Relaxed point defects in Zr4N5 (C2/m)

Each is one defect in a periodic cell, named by the atoms that it adds and removes. Nearby atoms may have rearranged, and its site needn't be the most stable one. Unless it was free, the lattice is the bulk crystal's, which may come from another functional.

One interstitial Be atom (BeN40Zr32), relaxed in r2SCAN with the lattice free:
73
Lattice="4.3286 6.4444 -6.8674 -8.6571 0 13.7348 10.7607 0 -0.0131" pbc="T T T"
N 4.333 6.438 -6.826
Zr 8.325 6.438 -6.062
N 12.151 6.438 -5.598
Zr 10.841 4.815 -4.706
Zr 5.449 6.438 -4.68
N 4.03 4.824 -4.275
N 9.405 6.438 -4.303
N 5.684 3.208 -2.607
N 11.095 4.819 -2.619
N 5.692 6.438 -2.6
Zr 9.696 3.196 -2.186
Zr 4.28 4.829 -2.176
Zr 9.663 6.438 -2.203
N 8.351 4.809 -1.351
N 8.345 1.605 -1.341
N 2.955 3.223 -1.28
N 2.956 6.438 -1.307
Zr 6.834 3.199 -0.839
Zr 1.437 4.837 -0.805
Zr 6.826 6.438 -0.822
Zr 1.412 1.653 -0.701
N 5.368 1.599 -0.012
N 0.004 3.223 -0.007
N 5.392 4.827 -0.026
N 10.769 6.438 -0.034
Zr 9.349 1.591 0.79
Zr 3.97 3.224 0.788
Zr 9.353 4.812 0.754
Zr 3.947 6.438 0.781
N 2.459 1.595 1.292
N 7.82 3.213 1.256
N 2.436 4.825 1.296
N 7.842 6.438 1.292
Zr 6.481 4.832 2.088
Zr 6.512 1.616 2.161
Zr 1.11 3.232 2.178
Zr 1.113 6.438 2.174
N -0.299 1.607 2.592
N 5.107 3.224 2.59
N -0.321 4.834 2.586
N 5.056 6.438 2.562
N 6.767 1.612 4.248
N 6.943 5.01 4.191
Be 7.897 6.438 4.152
N 1.356 3.223 4.26
N 1.34 6.438 4.267
Zr 5.24 6.438 4.646
Zr -0.048 1.602 4.692
Zr 5.367 3.234 4.681
Zr -0.073 4.808 4.661
N -1.549 6.438 5.332
N 4.022 1.622 5.517
N 4.017 4.826 5.527
N -1.374 3.208 5.587
Zr 2.505 3.231 6.028
Zr -2.892 1.593 6.062
Zr 2.463 6.438 6.052
Zr -2.917 4.778 6.166
N 1.063 1.604 6.841
N -4.325 3.208 6.86
N 1.039 4.831 6.856
Zr 5.025 1.618 7.621
Zr -0.359 3.207 7.656
Zr 5.021 4.839 7.657
N 3.492 3.218 8.124
N -1.892 1.605 8.163
N -1.869 4.836 8.159
Zr 2.153 1.599 8.956
Zr -3.218 3.199 9.045
N -4.65 1.596 9.453
N 0.779 3.206 9.457
N 2.614 1.42 11.059
Zr -4.401 1.623 11.529
